Relaxed surfaces of Pb9Cl2O8F16 (R-3)

Miller indices refer to the conventional cell with roughly a = 7.4 Å, c = 37.7 Å. A slab's termination, or an adsorbate's site, needn't be the most stable one. Unless it was free, the lattice is the bulk crystal's, which may come from another functional.

A (0001) slab (2 Cl, 16 F, 8 O and 9 Pb atoms), relaxed in r2SCAN+rVV10 with the first 19 atoms held:
35
Lattice="7.3276 0 0 -3.6638 6.3458 0 0 0 28.9863" pbc="T T F"
F 0 0 11.99
F 0.827 2.724 11.99
F -1.718 4.268 11.99
F 0.891 5.7 11.99
F 3.664 2.115 12.28
F 2.408 0.146 13.7
F 5.997 2.012 13.7
F 2.586 4.188 13.7
Pb 0 4.231 14.179
Pb 0 0 14.493
Pb 3.664 2.115 14.807
F 1.078 2.158 15.286
F -2.333 4.333 15.286
F 1.256 6.2 15.286
F 0 4.231 16.706
F 0 0 16.996
F 2.773 0.646 16.997
F 5.382 2.078 16.997
F 2.837 3.622 16.997
O 0 0 7.364
Cl 0 0 8.777
O 0.52 1.264 9.309
O -2.829 5.263 9.309
O 2.309 6.164 9.309
Pb 2.389 0.146 11.367
Pb 6.007 1.996 11.367
Pb 2.596 4.204 11.367
Pb 1.068 2.141 17.62
Pb -2.343 4.35 17.62
Pb 1.275 6.2 17.62
O 1.355 0.181 19.678
O 6.493 1.083 19.678
O 3.143 5.081 19.678
Cl 0 0 20.209
O 0 0 21.622

A (10-11) slab (4 Cl, 32 F, 16 O and 18 Pb atoms), relaxed in r2SCAN+rVV10 with the first 24 atoms held:
70
Lattice="7.3276 0 0 -3.6638 12.4426 0 0 0 27.8145" pbc="T T F"
F -1.718 10.329 11.633
Pb 2.606 9.738 11.83
Pb 4.722 3.784 12.743
F 1.718 3.193 12.94
F 4.741 1.493 13.151
F 0.827 10.591 13.154
Pb 0 1.028 13.275
O 2.792 6.172 13.463
F -1.33 12.398 13.565
F 3.664 10.981 13.705
Pb -1.351 10.107 13.971
O 3.664 8.256 14.175
O 5.014 6.312 14.279
F -0.891 3.436 14.351
Cl 3.664 6.82 14.423
F 3.664 3.545 14.988
Pb 1.254 4.182 15.05
O 0.478 8.031 15.058
F 6.072 0.272 15.404
Pb 3.664 1.079 15.413
F 1.256 1.885 15.422
O 3.186 6.569 15.768
Pb 2.409 10.418 15.777
F 0 11.055 15.839
O -0.653 5.114 7.207
O 0.15 7.15 8.125
O 1.497 5.202 8.215
Cl 0.15 5.723 8.237
F 0.15 2.48 8.799
O 4.164 7.011 8.847
Pb 5.305 3.253 9.03
Pb 0.057 0.001 9.239
F -1.27 11.65 9.208
F 5.114 0.938 9.287
O -0.456 5.345 9.552
Pb -1.292 9.361 9.607
F 3.766 10.063 9.683
Cl 3.761 6.747 10.194
O 2.406 7.166 10.449
F 0.81 10.229 10.387
O 3.852 5.3 10.457
Pb 1.404 3.561 10.587
F 3.65 2.631 10.746
F 1.259 1.154 10.929
O 4.661 7.439 11.122
Pb 3.699 0.039 11.165
F 6.372 3.051 11.182
F 2.697 12.065 11.358
Cl 0.013 7.767 16.407
F -2.762 11.143 16.443
O -1.345 8.246 16.563
O 0.045 6.332 16.663
Pb 5.046 4.532 16.855
F 0.01 3.644 17.115
F 4.907 2.246 17.238
O 0.877 8.431 17.366
Pb 0.057 1.144 17.587
F 2.586 0.656 17.665
F 2.767 4.061 17.729
F 1.833 11.286 17.989
Pb -1.066 10.877 18.123
F 5.393 4.092 19.107
Pb 0.996 4.63 19.132
F -2.99 11.679 19.203
F 1.125 2.438 19.298
Pb 3.77 2.384 19.455
F 5.977 1.086 19.791
F 0.021 11.923 20.013
Pb 2.22 11.4 20.177
F 2.717 4.243 20.505

A (01-12) slab (4 Cl, 32 F, 16 O and 18 Pb atoms), relaxed in r2SCAN+rVV10:
70
Lattice="7.3276 0 0 0 12.9708 0 0 0 26.3348" pbc="T T F"
O 0.57 4.253 7.188
F 3.45 7.143 7.318
Pb 5.626 6.519 7.47
O 7.232 2.029 7.684
F 2.765 12.167 7.732
F 5.851 8.633 8.071
Cl 7.303 3.371 8.175
Pb 3.633 10.092 8.416
O 5.96 3.864 8.492
F 0.999 10.269 8.475
Pb 2.369 5.876 9.028
Pb 0.975 12.459 9.03
F 0.08 6.537 9.124
F 5.35 11.586 9.066
O 0.779 3.419 9.395
F 4.752 6.281 9.612
F 2.388 8.053 9.799
Pb 7.274 8.885 10.08
F 2.688 11.39 10.351
F 4.807 9.54 10.62
O 6.407 1.267 10.894
F 7.258 11.21 11.066
Pb 6.376 5.176 11.177
F 1.754 5.762 11.324
Pb 4.91 11.812 11.295
O 1.325 0.971 11.603
F 6.229 7.359 11.944
Cl 7.321 1.375 12.013
Pb 3.634 7.929 12.106
F 1.336 8.959 12.337
O 0.028 2.758 12.471
F 4.42 5.227 12.505
F 3.706 10.262 12.909
O 6.867 0.529 13.101
Pb 1.328 11.152 13.091
O 4.124 2.092 13.234
Pb 2.336 4.441 13.244
F 7.285 5.33 13.426
F 6.572 10.366 13.83
O 3.635 12.835 13.864
F 2.328 6.633 13.998
Pb 0.03 7.663 14.229
Cl 3.671 1.247 14.322
F 4.763 8.234 14.39
O 2.339 1.651 14.732
Pb 6.082 3.78 15.039
F 1.909 9.831 15.011
Pb 4.615 10.417 15.157
F 3.733 4.382 15.269
O 4.584 1.355 15.441
F 6.184 6.053 15.715
F 0.975 4.202 15.984
Pb 3.718 6.708 16.254
F 1.275 7.539 16.536
F 6.239 9.312 16.723
O 2.885 12.173 16.94
F 3.583 9.056 17.211
Pb 2.689 3.134 17.305
F 5.642 4.006 17.269
Pb 1.295 9.717 17.306
O 5.031 11.728 17.843
F 2.665 5.324 17.86
Pb 0.03 5.501 17.919
Cl 3.688 12.221 18.159
F 5.14 6.96 18.263
F 0.899 3.425 18.603
O 3.759 0.593 18.651
Pb 5.365 9.074 18.865
F 0.214 8.45 19.016
O 3.094 11.34 19.147

A (10-14) slab (4 Cl, 32 F, 16 O and 18 Pb atoms), relaxed in r2SCAN+rVV10 with the first 26 atoms held:
70
Lattice="7.3276 0 0 0 14.8974 0 0 0 26.4117" pbc="T T F"
F 4.741 3.031 11.628
F 1.946 14.017 11.764
Pb 0 2.661 11.935
F 6.436 5.298 11.901
O 3.186 8.736 11.872
Cl 0 10.102 11.941
O 5.977 10.623 11.858
Pb 1.254 6.268 12.222
Pb 6.27 13.563 12.19
F 3.664 5.664 12.433
O 0.872 11.093 12.539
F 2.333 1.808 12.649
O 0 8.903 12.768
F 4.491 14.894 13.034
F 0 0.582 13.37
F 1.256 4.34 13.524
Pb 5.015 7.309 13.73
Pb 3.664 3.604 13.855
Pb 2.312 14.797 13.979
F 6.072 2.869 14.185
F 0 6.627 14.339
F 2.837 7.212 14.675
O 0 13.203 14.941
F 4.994 5.4 15.06
O 6.455 11.012 15.17
F 3.664 1.544 15.276
F 0.958 1.831 7.385
Pb 1.446 3.687 8.559
Pb 0.154 0.08 8.701
F 2.274 14.165 8.974
F 3.573 2.95 9.119
F 6.636 3.589 9.568
O 3.714 9.486 9.684
F 1.285 1.679 9.966
O 2.805 7.317 10.004
F 0.12 12.977 10.103
Pb 4.75 4.884 10.297
Pb 2.346 12.245 10.372
Cl 3.68 8.35 10.555
O 0.497 9.766 10.634
Pb 3.627 0.934 10.666
O 5.014 7.778 10.705
F 4.413 13.367 10.708
F 6.243 0.595 10.75
F 1.764 4.373 10.814
Pb 6.085 0.891 15.468
Pb 1.073 8.455 15.519
O 1.387 11.452 15.724
F 0.948 1.814 15.792
Pb 0.101 4.613 15.793
Cl 0.045 11.98 15.757
O 4.187 13.411 15.762
F 5.518 8.163 15.974
F 2.611 4.105 16.081
F 1.192 6.588 16.812
F 2.914 9.019 16.85
O 2.345 14.242 17.001
F 5.474 2.613 17.143
O 6.966 12.286 17.1
Cl 3.684 13.674 17.106
Pb 3.77 6.234 17.18
Pb 2.605 2.223 17.393
Pb 4.882 9.768 17.463
O 4.55 14.655 17.746
F 6.007 5.386 17.766
O 3.652 12.46 17.872
F 0.681 3.467 18.079
F 3.716 4.226 18.626
F 4.669 7.938 18.668
Pb 5.919 3.622 19.052
